Relaxed structures: P-3m1 Ge2Sb2Te5(0001) on R3m MoS2(0001)

4 cells of Ge2Sb2Te5(0001) on 7 of MoS2(0001), with [2-1-10] along [41-50]; the film is strained by −0.9% and −0.9% in the plane and +1.0% along its normal. The learned potential PET-MAD placed the film on the substrate, for up to three pairs of terminations. DFT then relaxed up to 6 Å on each side of the interface, with the rest of the substrate held and the rest of the film rigid, and the same atoms of each slab alone.

The interface (16 Ge, 28 Mo, 56 S, 16 Sb and 40 Te atoms), relaxed in r2SCAN+rVV10:
156
Lattice="-1.5888 8.2555 0 -6.3551 -5.5037 0 0 0 71.68" pbc="T T F"
S -6.357 -1.825 7.401
S -3.18 -1.825 7.401
S -4.768 0.927 7.401
S -1.591 0.926 7.401
S -6.357 3.678 7.401
S -3.18 3.678 7.401
S -1.591 6.43 7.401
Mo -4.769 -2.743 8.956
Mo -6.358 0.008 8.956
Mo -3.18 0.008 8.956
Mo -0.003 0.009 8.956
Mo -4.769 2.76 8.956
Mo -1.591 2.76 8.956
Mo -3.18 5.512 8.956
S -6.357 -1.824 10.509
S -3.18 -1.824 10.509
S -4.768 0.928 10.509
S -1.591 0.928 10.509
S -6.357 3.679 10.509
S -3.179 3.679 10.509
S -1.591 6.431 10.509
S -4.766 -2.752 13.544
S -6.355 0 13.544
S -3.178 0 13.544
S 0 0 13.544
S -4.766 2.752 13.544
S -1.589 2.752 13.544
S -3.178 5.504 13.544
Mo -6.355 -3.669 15.099
Mo -4.766 -0.917 15.099
Mo -1.589 -0.917 15.099
Mo -6.355 1.835 15.099
Mo -3.178 1.835 15.099
Mo -4.766 4.586 15.099
Mo -1.589 4.586 15.099
S -4.766 -2.752 16.654
S -6.355 0 16.654
S -3.178 0 16.654
S 0 0 16.654
S -4.766 2.752 16.654
S -1.589 2.752 16.654
S -3.178 5.504 16.654
S -6.355 -3.669 19.747
S -4.766 -0.917 19.747
S -1.589 -0.917 19.747
S -6.355 1.835 19.747
S -3.178 1.835 19.747
S -4.766 4.586 19.747
S -1.589 4.586 19.747
Mo -6.355 -1.835 21.301
Mo -3.178 -1.835 21.301
Mo -4.766 0.917 21.301
Mo -1.589 0.917 21.301
Mo -6.355 3.669 21.301
Mo -3.178 3.669 21.301
Mo -1.589 6.421 21.301
S -6.355 -3.669 22.857
S -4.766 -0.917 22.857
S -1.589 -0.917 22.857
S -6.355 1.835 22.857
S -3.178 1.835 22.857
S -4.766 4.586 22.857
S -1.589 4.586 22.857
S -6.358 -1.842 25.896
S -3.174 -1.844 25.903
S -4.767 0.907 25.905
S -1.591 0.903 25.895
S -6.352 3.66 25.896
S -3.182 3.661 25.903
S -1.59 6.405 25.902
Mo -4.768 -2.76 27.447
Mo -1.592 2.738 27.447
Mo -1.586 8.243 27.445
Mo -6.356 -0.012 27.456
Mo -3.178 -0.012 27.456
Mo -4.767 2.741 27.457
Mo -3.178 5.492 27.461
S -6.364 -1.851 28.999
S -3.182 -1.844 29.015
S -4.766 0.907 29.018
S -1.58 0.902 28.996
S -6.358 3.668 28.997
S -3.177 3.654 29.015
S -1.585 6.414 29.014
Te -3.105 5.495 32.437
Te -5.465 -1.379 32.455
Te -2.328 1.378 32.458
Te -6.276 2.716 32.457
Sb -3.877 -3.185 34.173
Sb -0.707 -0.435 34.171
Sb -4.678 0.943 34.196
Sb -1.501 3.7 34.169
Te -6.28 -3.676 36.2
Te -3.1 -0.933 36.206
Te -7.08 0.456 36.207
Te -3.889 3.205 36.207
Ge -5.475 -1.357 37.894
Ge -2.298 1.395 37.894
Ge -6.27 2.771 37.894
Ge -3.092 5.523 37.894
Te -3.886 -3.192 39.63
Te -0.709 -0.44 39.63
Te -4.681 0.936 39.63
Te -1.503 3.688 39.63
Ge -6.27 -3.65 41.367
Ge -3.092 -0.898 41.367
Ge -7.064 0.478 41.367
Ge -3.886 3.229 41.367
Te -5.475 -1.357 43.043
Te -2.298 1.395 43.043
Te -6.27 2.771 43.043
Te -3.092 5.523 43.043
Sb -3.886 -3.192 45.093
Sb -0.709 -0.44 45.093
Sb -4.681 0.936 45.093
Sb -1.503 3.688 45.093
Te -6.27 -3.65 46.813
Te -3.092 -0.898 46.813
Te -7.064 0.478 46.813
Te -3.886 3.229 46.813
Te -5.475 -1.357 49.955
Te -2.298 1.395 49.955
Te -6.27 2.771 49.955
Te -3.092 5.523 49.955
Sb -3.886 -3.192 51.675
Sb -0.709 -0.44 51.675
Sb -4.681 0.936 51.675
Sb -1.503 3.688 51.675
Te -6.27 -3.65 53.725
Te -3.092 -0.898 53.725
Te -7.064 0.478 53.725
Te -3.886 3.229 53.725
Ge -5.475 -1.357 55.401
Ge -2.298 1.395 55.401
Ge -6.27 2.771 55.401
Ge -3.092 5.523 55.401
Te -3.886 -3.192 57.138
Te -0.709 -0.44 57.138
Te -4.681 0.936 57.138
Te -1.503 3.688 57.138
Ge -6.27 -3.65 58.874
Ge -3.092 -0.898 58.874
Ge -7.064 0.478 58.874
Ge -3.886 3.229 58.874
Te -5.476 -1.355 60.547
Te -2.299 1.397 60.547
Te -6.271 2.773 60.547
Te -3.093 5.525 60.547
Sb -3.886 -3.184 62.581
Sb -0.708 -0.433 62.581
Sb -4.68 0.943 62.581
Sb -1.503 3.695 62.581
Te -6.27 -3.647 64.304
Te -3.093 -0.895 64.304
Te -7.065 0.481 64.304
Te -3.887 3.233 64.304

The strained slab of P-3m1 Ge2Sb2Te5(0001) alone (16 Ge, 16 Sb and 40 Te atoms), relaxed in r2SCAN+rVV10:
72
Lattice="-1.5888 8.2555 0 -6.3551 -5.5037 0 0 0 46.08" pbc="T T F"
Te -5.487 -1.4 7.11
Te -2.312 1.353 7.11
Te -6.285 2.728 7.111
Te -3.106 5.48 7.111
Sb -3.887 -3.195 8.833
Sb -0.71 -0.442 8.833
Sb -4.681 0.933 8.832
Sb -1.502 3.685 8.831
Te -6.285 -3.692 10.862
Te -3.107 -0.94 10.862
Te -7.079 0.435 10.861
Te -3.901 3.188 10.861
Ge -5.483 -1.377 12.55
Ge -2.305 1.375 12.55
Ge -6.277 2.751 12.55
Ge -3.1 5.503 12.55
Te -3.894 -3.211 14.286
Te -0.717 -0.459 14.286
Te -4.689 0.917 14.286
Te -1.511 3.668 14.286
Ge -6.277 -3.67 16.023
Ge -3.1 -0.918 16.023
Ge -7.072 0.458 16.023
Ge -3.894 3.21 16.023
Te -5.483 -1.377 17.699
Te -2.305 1.375 17.699
Te -6.277 2.751 17.699
Te -3.1 5.503 17.699
Sb -3.894 -3.211 19.749
Sb -0.717 -0.459 19.749
Sb -4.689 0.917 19.749
Sb -1.511 3.668 19.749
Te -6.277 -3.67 21.469
Te -3.1 -0.918 21.469
Te -7.072 0.458 21.469
Te -3.894 3.21 21.469
Te -5.483 -1.377 24.611
Te -2.305 1.375 24.611
Te -6.277 2.751 24.611
Te -3.1 5.503 24.611
Sb -3.894 -3.211 26.331
Sb -0.717 -0.459 26.331
Sb -4.689 0.917 26.331
Sb -1.511 3.668 26.331
Te -6.277 -3.67 28.381
Te -3.1 -0.918 28.381
Te -7.072 0.458 28.381
Te -3.894 3.21 28.381
Ge -5.483 -1.377 30.058
Ge -2.305 1.375 30.058
Ge -6.277 2.751 30.058
Ge -3.1 5.503 30.058
Te -3.894 -3.211 31.794
Te -0.717 -0.459 31.794
Te -4.689 0.917 31.794
Te -1.511 3.668 31.794
Ge -6.277 -3.67 33.53
Ge -3.1 -0.918 33.53
Ge -7.072 0.458 33.53
Ge -3.894 3.21 33.53
Te -5.484 -1.374 35.203
Te -2.307 1.378 35.203
Te -6.279 2.753 35.203
Te -3.101 5.505 35.203
Sb -3.894 -3.204 37.237
Sb -0.716 -0.452 37.237
Sb -4.688 0.924 37.237
Sb -1.51 3.675 37.237
Te -6.278 -3.667 38.96
Te -3.1 -0.915 38.96
Te -7.072 0.461 38.96
Te -3.895 3.213 38.96
